Relaxed crystal structures

K2GeAs2 (Ibam), relaxed in r2SCAN+rVV10:
{"group": "Ibam", "cell": {"a": 6.957, "b": 13.291, "c": 6.528}, "sites": [["K", "8j", 0.1662, 0.3575, 0], ["Ge", "4a", 0, 0, 0.25], ["As", "8j", 0.1736, 0.1039, 0]]}

K2PdAs2 (Cmcm), relaxed in r2SCAN+rVV10:
{"group": "Cmcm", "cell": {"a": 6.437, "b": 14.308, "c": 5.954}, "sites": [["K", "4c", 0, 0.2046, 0.25], ["K", "4c", 0, 0.5821, 0.25], ["Pd", "4a", 0, 0, 0], ["As", "8g", 0.1871, 0.8869, 0.25]]}

Rb2SiAs2 (Ibam), relaxed in r2SCAN+rVV10:
{"group": "Ibam", "cell": {"a": 7.221, "b": 13.758, "c": 6.374}, "sites": [["Rb", "8j", 0.1618, 0.3549, 0], ["Si", "4a", 0, 0, 0.25], ["As", "8j", 0.162, 0.0966, 0]]}

BaZn2As2 (I4/mmm), relaxed in r2SCAN+rVV10:
{"group": "I4/mmm", "cell": {"a": 4.09, "c": 13.536}, "sites": [["Ba", "2a", 0, 0, 0], ["Zn", "4d", 0, 0.5, 0.25], ["As", "4e", 0, 0, 0.3625]]}
